Relaxed structures from a DFT study of CH on S's site in free-standing monolayer 1T-SnS2

They can include metastable forms and reference structures, such as a clean host or a free molecule. Learned potentials proposed many of the starting structures, and made any amorphous part.

A slab (CHS71Sn36, charge -1), relaxed in HSE06:
109
Lattice="21.9573 0 0 -10.9787 19.0156 0 0 0 19" pbc="T T F"
S 1.901 1.012 7.716
S 20.057 1.015 7.715
S -0.003 4.31 7.715
S 5.516 1.058 7.831
S 12.801 1.057 7.85
S 16.439 1.059 7.825
S -1.846 7.418 7.831
S 1.845 7.418 7.831
S -0.001 10.572 7.844
S -1.832 13.732 7.85
S 1.829 13.732 7.847
S 5.486 13.727 7.85
S -7.307 16.878 7.831
S -3.654 16.898 7.845
S -0.002 16.903 7.848
S 3.65 16.898 7.839
S 7.307 16.877 7.825
S 9.152 1.056 7.853
S 3.626 4.206 7.864
S 7.308 4.225 7.862
S 10.977 4.225 7.861
S 14.645 4.225 7.858
S 18.329 4.207 7.86
S 5.483 7.386 7.862
S 9.145 7.393 7.864
S 12.809 7.394 7.863
S 16.472 7.388 7.859
S -3.664 10.569 7.854
S 3.661 10.567 7.853
S 7.318 10.563 7.861
S 10.978 10.565 7.863
S 14.638 10.564 7.862
S -5.488 13.728 7.854
S 9.152 13.74 7.858
S 12.804 13.74 7.86
S 10.978 16.939 7.86
Sn 3.636 0.013 9.242
Sn 18.321 0.014 9.235
Sn 0 6.312 9.242
Sn 7.309 0.001 9.297
Sn 10.978 0.002 9.301
Sn 14.647 0.002 9.29
Sn 0.001 0.13 9.263
Sn -1.716 3.105 9.263
Sn 1.715 3.104 9.258
Sn 5.45 3.157 9.304
Sn 9.138 3.167 9.307
Sn 12.818 3.167 9.304
Sn 16.506 3.158 9.297
Sn -3.633 6.31 9.299
Sn 3.63 6.311 9.304
Sn 7.305 6.33 9.311
Sn 10.978 6.336 9.309
Sn 14.65 6.33 9.307
Sn -5.484 9.499 9.307
Sn -1.829 9.498 9.296
Sn 1.826 9.499 9.296
Sn 5.482 9.5 9.307
Sn 9.146 9.508 9.309
Sn 12.809 9.508 9.309
Sn -7.324 12.686 9.307
Sn -3.663 12.675 9.304
Sn -0.001 12.673 9.296
Sn 3.661 12.676 9.3
Sn 7.322 12.687 9.304
Sn 10.978 12.692 9.307
Sn -1.834 15.847 9.296
Sn 1.832 15.847 9.293
Sn -9.161 15.884 9.299
Sn -5.497 15.852 9.296
Sn 5.495 15.853 9.29
Sn 9.158 15.885 9.297
C 0.001 2.114 10.194
S 3.64 2.089 10.724
S 14.644 2.113 10.744
S 18.314 2.089 10.719
S -1.803 5.277 10.722
S 1.799 5.277 10.723
S -3.659 8.444 10.749
S -0.001 8.44 10.725
S 3.656 8.446 10.75
S -1.83 11.619 10.747
S 1.829 11.62 10.746
S -7.325 14.794 10.749
S -3.661 14.791 10.748
S 0 14.79 10.743
S 3.66 14.791 10.743
S 7.322 14.795 10.745
S -9.14 17.985 10.722
S -5.5 17.964 10.725
S -1.831 17.959 10.746
S 1.831 17.959 10.743
S 5.499 17.965 10.718
S 9.136 17.985 10.719
S 7.313 2.113 10.75
S 10.979 2.114 10.752
S 5.478 5.276 10.756
S 9.146 5.281 10.758
S 12.809 5.281 10.756
S 16.476 5.276 10.752
S 7.317 8.45 10.758
S 14.638 8.449 10.757
S 10.978 8.451 10.759
S -5.492 11.619 10.755
S 5.49 11.62 10.752
S 9.148 11.622 10.756
S 12.806 11.622 10.757
S 10.977 14.8 10.752
H 0.005 2.116 11.285

A slab (CHS71Sn36, charge +2, net moment 1 μB), relaxed in rev-vdW-DF2:
109
Lattice="22.0974 0 0 -11.0487 19.1369 0 0 0 19" pbc="T T F"
S 0.131 4.281 7.569
S 20.18 0.895 7.725
S 3.875 4.325 7.656
S 14.63 4.29 7.736
S -1.851 7.472 7.732
S 18.401 4.157 7.756
S 9.229 7.442 7.841
S 16.571 7.427 7.809
S 1.877 7.462 7.755
S 5.575 7.472 7.798
S 12.886 7.454 7.837
S 3.687 10.641 7.836
S 7.377 10.627 7.837
S -3.698 10.66 7.849
S -0.003 10.657 7.83
S 9.215 13.784 7.844
S 12.899 1.05 7.93
S 5.483 1.052 7.932
S 9.198 1.056 7.938
S 16.618 1.054 7.937
S 7.418 4.244 7.86
S 11.044 4.24 7.876
S 11.063 10.63 7.855
S 14.733 10.647 7.871
S -1.859 13.848 7.906
S 1.832 13.84 7.892
S 5.506 13.81 7.866
S -5.547 13.862 7.925
S 12.889 13.86 7.917
S -0.012 17.019 7.938
S 3.678 17.022 7.927
S 7.333 16.954 7.86
S 1.677 1.086 7.998
S -3.713 17.024 7.952
S -7.417 17.058 7.982
S 11.042 17.071 7.975
Sn -1.669 3.202 8.864
Sn 2.094 3.324 8.989
Sn 16.385 3.263 9.114
Sn -3.655 6.399 9.243
Sn 0.008 6.443 9.182
Sn 3.737 6.437 9.237
Sn 5.605 3.195 9.341
Sn 7.395 6.393 9.323
Sn 11.052 6.387 9.341
Sn 14.717 6.412 9.296
Sn -5.519 9.585 9.33
Sn -1.843 9.595 9.293
Sn 1.845 9.596 9.297
Sn 5.535 9.577 9.319
Sn 9.218 9.567 9.336
Sn 12.896 9.573 9.344
Sn 7.352 12.722 9.338
Sn 9.195 15.839 9.334
Sn 7.399 19.018 9.341
Sn 9.221 3.191 9.394
Sn 12.844 3.183 9.366
Sn 11.062 12.731 9.36
Sn -7.373 12.772 9.391
Sn -3.694 12.776 9.384
Sn -0.01 12.769 9.366
Sn 3.674 12.752 9.354
Sn -1.857 15.95 9.426
Sn 1.827 15.94 9.411
Sn 5.511 15.904 9.382
Sn -5.545 15.963 9.448
Sn -3.694 19.134 9.432
Sn -0.014 19.125 9.428
Sn 3.668 19.11 9.437
Sn 3.65 0.011 9.478
Sn 21.925 0.015 9.527
Sn 12.855 15.961 9.458
S -1.784 5.239 10.575
S 1.791 5.216 10.629
C 20.884 1.934 10.651
S 16.65 5.215 10.712
S 0.006 8.471 10.746
S 3.612 2.244 10.774
S 14.812 2.175 10.817
S 5.499 5.334 10.772
S 9.215 5.332 10.843
S 12.933 5.316 10.81
S -3.66 8.464 10.774
S 3.662 8.47 10.78
S 7.364 8.499 10.811
S 11.064 8.497 10.827
S 14.768 8.472 10.817
S -1.843 11.669 10.834
S 1.836 11.675 10.829
S 5.51 11.66 10.829
S 9.204 11.675 10.828
S 7.347 14.815 10.839
S 7.361 2.15 10.89
S 11.064 2.136 10.897
S -5.523 11.681 10.855
S 12.898 11.667 10.857
S 11.024 14.828 10.878
S -7.392 14.901 10.918
S -3.695 14.88 10.906
S -0.007 14.87 10.89
S 3.681 14.872 10.874
S 9.137 17.831 10.914
S -5.548 18.105 10.939
S -1.852 18.078 10.919
S 1.841 18.074 10.917
S 5.563 18.089 10.878
S -9.285 18.168 10.957
S 19.318 1.562 11.269
H -0.579 2.388 11.431

A slab (CHS71Sn36, charge +1), relaxed in rev-vdW-DF2:
109
Lattice="22.0974 0 0 -11.0487 19.1369 0 0 0 19" pbc="T T F"
S 0.165 4.338 7.584
S 20.151 0.835 7.713
S 3.892 4.33 7.749
S 18.395 4.184 7.818
S -1.859 7.507 7.794
S 1.883 7.473 7.835
S 14.718 4.244 7.931
S 16.578 7.426 7.918
S 5.583 7.467 7.896
S 3.688 10.633 7.916
S 7.383 10.615 7.929
S -3.707 10.679 7.932
S -0.007 10.671 7.902
S 5.499 13.792 7.936
S 9.221 13.78 7.937
S 7.32 16.925 7.925
S 16.575 1.043 8.008
S 5.467 1.055 8.044
S 9.192 1.061 8.047
S 12.891 1.055 8.039
S 7.431 4.24 7.974
S 11.08 4.231 8.007
S 9.246 7.429 7.954
S 12.912 7.429 7.962
S 11.072 10.619 7.958
S 14.733 10.647 7.969
S 1.82 13.837 7.961
S -5.56 13.879 8.019
S -1.873 13.86 7.988
S 12.884 13.867 8.019
S -0.029 17.026 8.023
S 3.655 17.007 7.99
S 1.628 1.096 8.13
S -3.73 17.035 8.051
S -7.434 17.076 8.094
S 11.041 17.095 8.093
Sn -1.656 3.158 8.796
Sn 2.075 3.338 9.051
Sn -0.011 6.444 9.24
Sn 16.527 3.205 9.332
Sn -3.629 6.4 9.338
Sn 3.731 6.435 9.328
Sn 5.6 3.194 9.448
Sn 7.403 6.388 9.429
Sn 14.757 6.381 9.43
Sn -5.515 9.585 9.423
Sn -1.846 9.603 9.364
Sn 1.839 9.597 9.373
Sn 5.536 9.573 9.408
Sn 9.227 9.561 9.434
Sn 12.91 9.561 9.447
Sn 3.671 12.749 9.425
Sn 7.352 12.722 9.417
Sn -0.016 12.774 9.437
Sn 5.506 15.899 9.446
Sn 9.194 15.857 9.425
Sn 7.375 19.018 9.392
Sn 7.336 0.004 9.537
Sn 9.241 3.189 9.508
Sn 12.902 3.175 9.502
Sn 11.077 6.375 9.462
Sn 11.062 12.734 9.457
Sn -3.705 12.786 9.468
Sn 14.713 12.781 9.484
Sn 1.823 15.939 9.478
Sn -5.568 15.979 9.55
Sn -1.868 15.958 9.512
Sn -0.014 19.127 9.527
Sn 3.673 19.098 9.514
Sn 3.599 0.029 9.595
Sn 12.823 15.987 9.57
Sn 21.808 0.05 9.696
C 20.749 1.959 10.595
S -1.768 5.274 10.624
S 1.785 5.222 10.697
S 0.011 8.483 10.812
S 3.605 2.268 10.868
S 16.684 5.247 10.851
S 5.5 5.341 10.871
S 12.946 5.312 10.946
S -3.653 8.49 10.856
S 3.66 8.472 10.864
S 7.367 8.497 10.907
S 11.07 8.494 10.933
S 14.779 8.477 10.922
S -5.528 11.693 10.942
S -1.844 11.679 10.908
S 1.833 11.678 10.901
S 5.505 11.653 10.907
S 9.2 11.666 10.917
S 7.331 14.793 10.913
S 3.672 14.858 10.939
S 5.534 18.049 10.936
S 11.079 2.128 11.008
S 14.836 2.134 10.957
S 7.365 2.154 10.996
S 9.222 5.329 10.955
S 12.899 11.661 10.952
S 11.01 14.812 10.977
S -7.406 14.906 11.014
S -3.704 14.889 10.994
S -0.011 14.871 10.963
S 9.045 17.793 11.01
S -5.568 18.117 11.041
S -1.862 18.079 11.013
S 1.833 18.058 10.997
S 19.04 1.738 11.099
S -9.319 18.173 11.074
H -0.8 2.447 11.416

A slab (CHS71Sn36, net moment 1 μB), relaxed in rev-vdW-DF2:
109
Lattice="22.0974 0 0 -11.0487 19.1369 0 0 0 19" pbc="T T F"
S 1.889 1.013 7.708
S -0.01 4.328 7.674
S 20.208 1.025 7.754
S 5.543 1.061 7.823
S 3.667 4.243 7.796
S 18.436 4.241 7.831
S 7.357 4.251 7.84
S 5.522 7.436 7.834
S 16.572 7.436 7.838
S -1.861 7.465 7.799
S 1.857 7.467 7.801
S -3.687 10.639 7.836
S 0.002 10.646 7.831
S 3.689 10.64 7.846
S 14.729 10.63 7.845
S -5.523 13.82 7.842
S -1.838 13.827 7.848
S 12.884 13.825 7.848
S -7.362 16.991 7.822
S -3.676 17.01 7.844
S 9.212 1.064 7.857
S 12.894 1.062 7.866
S 16.569 1.06 7.854
S 11.048 4.25 7.856
S 14.742 4.249 7.853
S 9.204 7.438 7.851
S 12.889 7.437 7.851
S 7.365 10.632 7.852
S 11.046 10.631 7.853
S 1.846 13.828 7.856
S 5.526 13.826 7.861
S 9.21 13.83 7.857
S 0.005 17.015 7.861
S 3.685 17.013 7.865
S 7.364 17.007 7.855
S 11.049 17.039 7.86
Sn 1.745 3.145 9.178
Sn -0.003 6.381 9.237
Sn 3.674 0 9.273
Sn 11.05 0.001 9.348
Sn 18.433 0.009 9.327
Sn 0.017 0.072 9.312
Sn -1.753 3.169 9.252
Sn 5.494 3.181 9.305
Sn 9.198 3.188 9.335
Sn 12.898 3.189 9.341
Sn 16.601 3.186 9.331
Sn -3.668 6.369 9.309
Sn 3.661 6.362 9.296
Sn 7.355 6.373 9.327
Sn 11.047 6.377 9.337
Sn 14.739 6.375 9.332
Sn -5.521 9.565 9.322
Sn -1.841 9.571 9.308
Sn 1.838 9.571 9.313
Sn 5.518 9.562 9.328
Sn 9.205 9.567 9.336
Sn 12.891 9.567 9.332
Sn -7.367 12.761 9.326
Sn -3.684 12.759 9.326
Sn 0 12.76 9.33
Sn 3.685 12.76 9.34
Sn 7.368 12.762 9.338
Sn 11.049 12.763 9.337
Sn -5.526 15.949 9.323
Sn -1.841 15.949 9.337
Sn -9.211 15.962 9.329
Sn 1.845 15.95 9.348
Sn 9.217 15.967 9.342
Sn -3.686 19.135 9.33
Sn 14.74 0.001 9.352
Sn 5.53 15.953 9.35
C -0.029 2.099 10.222
S 3.604 2.124 10.745
S 1.793 5.263 10.729
S 7.335 2.13 10.81
S 11.044 2.131 10.827
S 14.749 2.135 10.827
S 18.464 2.131 10.794
S -1.802 5.306 10.752
S 5.493 5.302 10.791
S 9.195 5.313 10.816
S 12.894 5.315 10.82
S 16.593 5.315 10.807
S -3.673 8.496 10.796
S 0.001 8.486 10.77
S 3.668 8.48 10.798
S 7.356 8.497 10.813
S 11.047 8.503 10.819
S 14.737 8.503 10.812
S -5.524 11.691 10.809
S -1.842 11.689 10.806
S 1.84 11.688 10.813
S 5.523 11.686 10.821
S 9.206 11.693 10.821
S 12.892 11.694 10.816
S -7.366 14.888 10.808
S -3.687 14.885 10.813
S -0.002 14.883 10.823
S 3.685 14.883 10.83
S 7.374 14.886 10.827
S 11.054 14.891 10.821
S -9.189 18.095 10.789
S -5.539 18.084 10.792
S -1.847 18.076 10.823
S 1.843 18.077 10.833
S 5.537 18.082 10.826
S 9.213 18.095 10.813
H -0.019 2.13 11.326

A slab (CHS71Sn36, charge -1), relaxed in rev-vdW-DF2:
109
Lattice="22.0974 0 0 -11.0487 19.1369 0 0 0 19" pbc="T T F"
S 1.911 1.022 7.684
S 20.185 1.023 7.686
S -0.001 4.335 7.686
S 5.553 1.065 7.794
S 9.214 1.062 7.819
S 12.885 1.062 7.82
S 16.545 1.065 7.797
S 3.653 4.236 7.824
S 18.444 4.236 7.827
S 7.358 4.252 7.822
S 11.049 4.251 7.824
S 14.74 4.252 7.825
S 5.519 7.436 7.824
S 9.205 7.441 7.825
S 12.893 7.441 7.826
S 16.578 7.435 7.825
S -1.857 7.466 7.798
S 1.856 7.466 7.798
S -3.684 10.637 7.822
S 0 10.641 7.815
S 3.685 10.638 7.823
S 7.364 10.632 7.826
S 11.049 10.634 7.825
S 14.733 10.632 7.825
S -5.52 13.816 7.819
S -1.841 13.82 7.821
S 1.841 13.821 7.823
S 5.52 13.816 7.823
S 9.21 13.828 7.825
S 12.887 13.828 7.823
S -7.353 16.985 7.794
S -3.674 17.005 7.811
S 0.001 17.01 7.821
S 3.675 17.006 7.815
S 7.352 16.985 7.797
S 11.048 17.045 7.825
Sn 3.66 0.013 9.237
Sn 18.437 0.013 9.241
Sn 0 6.353 9.242
Sn 7.357 0.002 9.295
Sn 11.049 0.002 9.305
Sn 14.741 0.003 9.298
Sn 0 0.129 9.261
Sn -1.73 3.125 9.263
Sn 1.73 3.125 9.26
Sn 5.487 3.18 9.297
Sn 9.197 3.187 9.303
Sn 12.9 3.188 9.305
Sn 16.61 3.18 9.301
Sn -3.656 6.351 9.302
Sn 3.656 6.351 9.3
Sn 7.353 6.371 9.305
Sn 11.049 6.377 9.305
Sn 14.744 6.372 9.307
Sn -5.518 9.561 9.306
Sn -1.839 9.559 9.299
Sn 1.839 9.559 9.3
Sn 5.518 9.561 9.307
Sn 9.206 9.569 9.306
Sn 12.892 9.569 9.305
Sn -7.369 12.767 9.304
Sn -3.685 12.757 9.306
Sn 0 12.755 9.304
Sn 3.685 12.757 9.309
Sn 7.369 12.767 9.307
Sn 11.049 12.772 9.306
Sn -1.844 15.949 9.301
Sn 1.844 15.949 9.303
Sn -9.218 15.984 9.298
Sn -5.531 15.954 9.295
Sn 5.531 15.954 9.299
Sn 9.218 15.985 9.3
C 0.001 2.127 10.213
S 3.665 2.103 10.753
S 7.359 2.129 10.78
S 11.048 2.129 10.787
S 14.738 2.129 10.783
S 18.432 2.103 10.756
S -1.813 5.312 10.757
S 1.813 5.311 10.755
S 5.516 5.31 10.786
S 9.206 5.316 10.788
S 12.891 5.316 10.789
S 16.581 5.311 10.789
S -3.683 8.498 10.784
S 0 8.491 10.761
S 3.682 8.497 10.784
S 7.366 8.503 10.789
S 11.049 8.505 10.79
S 14.731 8.504 10.79
S -5.527 11.694 10.789
S -1.842 11.693 10.787
S 1.841 11.692 10.787
S 5.527 11.693 10.79
S 9.209 11.695 10.789
S 12.889 11.696 10.789
S -7.372 14.889 10.781
S -3.686 14.886 10.784
S -0.001 14.885 10.786
S 3.685 14.886 10.787
S 7.372 14.889 10.784
S 11.049 14.894 10.787
S -9.196 18.1 10.754
S -5.536 18.081 10.756
S -1.844 18.075 10.784
S 1.843 18.076 10.786
S 5.536 18.081 10.76
S 9.197 18.1 10.755
H 0.002 2.126 11.316
